Relaxed structures from a DFT study of As on N's site next to As on N's site in GaN (P63mc)

They can include metastable forms, forms that only their symmetry keeps from distorting, and reference structures, such as a clean host or a free molecule. Many lattices were held, and may come from another functional. Learned potentials proposed many of the starting structures, and made any amorphous part.

A supercell with the defect (2 As, 78 Ga and 76 N atoms, charge +2), relaxed in r2SCAN:
156
Lattice="11.1438 -2.7574 5.1846 -1.592 -8.2721 10.3692 6.3679 -5.5148 -10.3692" pbc="T T T"
N 7.96 -6.445 -8.421
Ga 6.358 -7.355 -7.792
N 9.56 -7.374 -5.878
N 12.758 -7.363 -5.824
N 6.361 -7.333 -5.85
N 4.738 -4.586 -5.838
Ga 7.971 -6.467 -5.27
Ga 11.142 -6.474 -5.26
Ga 6.394 -9.148 -5.186
Ga 4.783 -6.421 -5.188
N 7.973 -6.477 -3.325
N 11.129 -6.479 -3.318
N 6.332 -3.647 -3.313
N 6.377 -9.186 -3.234
N 9.551 -9.21 -3.24
N 12.734 -9.194 -3.221
N 15.913 -9.191 -3.232
N 4.792 -6.429 -3.23
N 3.181 -3.682 -3.22
Ga 7.976 -4.575 -3.015
Ga 4.785 -10.085 -2.588
Ga 7.958 -10.117 -2.596
Ga 11.144 -10.118 -2.596
Ga 14.329 -10.11 -2.59
Ga 9.547 -7.378 -2.61
Ga 12.709 -7.358 -2.59
Ga 15.892 -7.357 -2.602
Ga 6.386 -7.347 -2.606
Ga 4.792 -4.594 -2.614
As 8.282 -4.647 -0.718
As 10.832 -4.65 -0.713
N 6.342 -12.886 -0.613
N 7.924 -10.169 -0.644
N 4.754 -10.131 -0.641
N 11.169 -10.147 -0.647
N 14.354 -10.109 -0.642
N 9.546 -7.564 -0.644
N 6.356 -7.409 -0.644
N 12.74 -7.41 -0.63
N 3.204 -7.345 -0.634
N 4.825 -4.593 -0.647
N 3.187 -1.85 -0.627
Ga 7.935 -11.982 0.009
Ga 11.139 -11.952 -0.003
Ga 4.776 -11.942 0.05
Ga 14.344 -11.927 -0.003
Ga 9.547 -9.352 0
Ga 3.185 -9.185 0.004
Ga 6.339 -9.246 -0.007
Ga 12.765 -9.248 0.002
Ga 4.8 -6.443 0.014
Ga 14.297 -6.44 0.012
Ga 3.185 -3.688 0.007
Ga 1.582 -0.939 0.008
Ga 7.982 -6.769 0.141
Ga 11.111 -6.775 0.145
Ga 6.22 -3.52 0.106
N 9.565 -14.716 1.942
N 11.149 -11.952 1.946
N 14.338 -11.943 1.949
N 6.353 -9.194 1.937
N 9.558 -9.217 1.945
N 3.196 -3.693 1.945
N 7.954 -11.96 1.959
N 4.763 -11.945 1.983
N 3.17 -9.19 1.956
N 12.75 -9.205 1.953
N 7.967 -6.494 2.045
N 11.139 -6.495 2.047
N 1.595 -6.432 1.959
N 4.783 -6.437 1.961
N 6.362 -3.672 1.999
N 9.552 -3.596 2.212
Ga 6.352 -12.883 2.571
Ga 9.562 -12.875 2.564
Ga 12.746 -12.847 2.585
Ga 4.763 -10.101 2.585
Ga 7.948 -10.102 2.556
Ga 11.154 -10.114 2.585
Ga 14.345 -10.11 2.598
Ga 3.18 -7.353 2.593
Ga 6.341 -7.38 2.637
Ga 12.764 -7.387 2.632
Ga 1.594 -4.593 2.592
Ga 4.762 -4.612 2.623
Ga 7.939 -4.629 2.636
Ga 11.162 -4.63 2.637
Ga 3.188 -1.852 2.556
Ga 6.384 -1.818 2.617
Ga 9.552 -7.413 2.681
N 6.348 -12.869 4.521
N 9.573 -12.876 4.517
N 12.753 -12.869 4.53
N 4.764 -10.086 4.529
N 7.957 -10.053 4.488
N 11.153 -10.089 4.53
N 3.18 -7.347 4.547
N 1.603 -4.569 4.54
N 1.548 -10.097 4.555
N 6.357 -7.355 4.573
N 9.557 -7.363 4.602
N 12.757 -7.366 4.568
N 4.782 -4.6 4.559
N 7.952 -4.614 4.571
N 11.143 -4.617 4.57
N 14.313 -15.598 4.66
Ga 7.96 -11.898 4.997
Ga 4.732 -11.927 5.104
Ga 11.179 -11.924 5.111
Ga 12.709 -14.682 5.233
Ga 3.191 -9.177 5.189
Ga 6.365 -9.188 5.186
Ga 9.555 -9.2 5.197
Ga 12.75 -9.2 5.197
Ga 11.155 -6.45 5.204
Ga 1.625 -6.383 5.189
Ga 4.773 -6.435 5.199
Ga 7.955 -6.446 5.21
Ga 3.195 -3.675 5.182
Ga 6.371 -3.684 5.203
Ga 9.545 -3.688 5.193
N 7.961 -11.855 6.911
N 11.175 -11.918 7.062
N 3.176 -9.191 7.137
N 6.365 -9.184 7.139
N 9.557 -9.185 7.146
N 1.581 -6.441 7.137
N 4.767 -6.44 7.141
N 11.153 -6.436 7.143
N 12.703 -14.692 7.172
N 7.959 -6.434 7.152
Ga 9.534 -12.848 7.361
Ga 7.961 -10.093 7.746
Ga 12.716 -12.855 7.774
Ga 1.609 -10.125 7.801
Ga 4.779 -10.104 7.754
Ga 11.146 -10.102 7.763
Ga -0.005 -7.328 7.822
Ga 3.178 -7.349 7.776
Ga 6.365 -7.341 7.773
Ga 9.558 -7.339 7.772
N 4.766 -10.05 9.72
N 11.16 -10.044 9.729
N 7.969 -9.861 9.711
N 3.171 -7.344 9.727
N 6.366 -7.292 9.721
N 9.584 -7.28 9.723
Ga 3.155 -9.158 10.367
Ga 6.323 -9.074 10.372
Ga 9.612 -9.062 10.383
Ga 11.295 -11.781 10.49
Ga 7.966 -11.349 10.809
N 6.379 -9.184 12.326
N 9.548 -9.182 12.339
N 11.151 -11.941 12.382
Ga 7.959 -9.989 13.138
